Computed properties of KZrPBr2 (P-6m2)

KZrPBr2 was derived from KHfPBr2 (P-6m2; itself a randomly generated crystal) by replacing Hf by Zr.

We optimised the atoms and lattice with plane-wave PBEsol in VASP, keeping the symmetry. We then ran G0W0@LDA (ABINIT) and the hybrid HSEsol (VASP) on the result. For comparison we relaxed it with the machine-learned potential PET-MAD-S 1.6.

Computing times, on virtual CPUs of a shared server
Method | k-points | One run
PBEsol (VASP) | 9×9×4 | not given
HSEsol (VASP) | 5×5×2 | not given
G0W0@LDA (ABINIT) | 4×4×2 | 12 min on 8 CPUs
PET-MAD-S 1.6 | n/a | under 1 s on 1 CPU
One run is the wall time to compute the 5-atom cell from scratch, at fixed geometry with those k-points, plus any analysis of its bands, orbitals and charges, which differs between methods.

The G0W0@LDA k-mesh misses a band edge, which was reached by a step of 0.50 eV along the PBEsol bands. The HSEsol k-mesh misses a band edge, which was reached by a step of 0.22 eV along the PBEsol bands. The formation energy's elemental references include the Br2 molecule and orthorhombic P.

The crystal is hexagonal (P-6m2). Its primitive cell in extended XYZ format, in Å:
5
Lattice="4.3761 0 0 -2.188 3.7898 0 0 0 9.2973" pbc="T T T"
P 0 0 0
K 2.188 1.263 4.649
Br 0 2.527 2.693
Br 0 2.527 6.604
Zr 0 2.527 0

K has 6 Br at 3.19 Å; Zr has 2 Br at 2.69 and 3 P at 2.53 Å.

Property | Method and value
Band gap (eV) | PBEsol gives 0.28, G0W0@LDA gives 1.39, HSEsol gives 0.79
Formation energy (eV/atom) | PBEsol gives −1.241, PET-MAD-S 1.6 gives −1.476
Volume per atom (Å³) | PBEsol gives 30.84, PET-MAD-S 1.6 gives 31.41
Bulk modulus (GPa) | PET-MAD-S 1.6 gives 40
Highest TO phonon at Γ (cm⁻¹) | PBEsol gives 322, PET-MAD-S 1.6 gives 331

At 0 K, PBEsol finds almost no stiffness against one strain.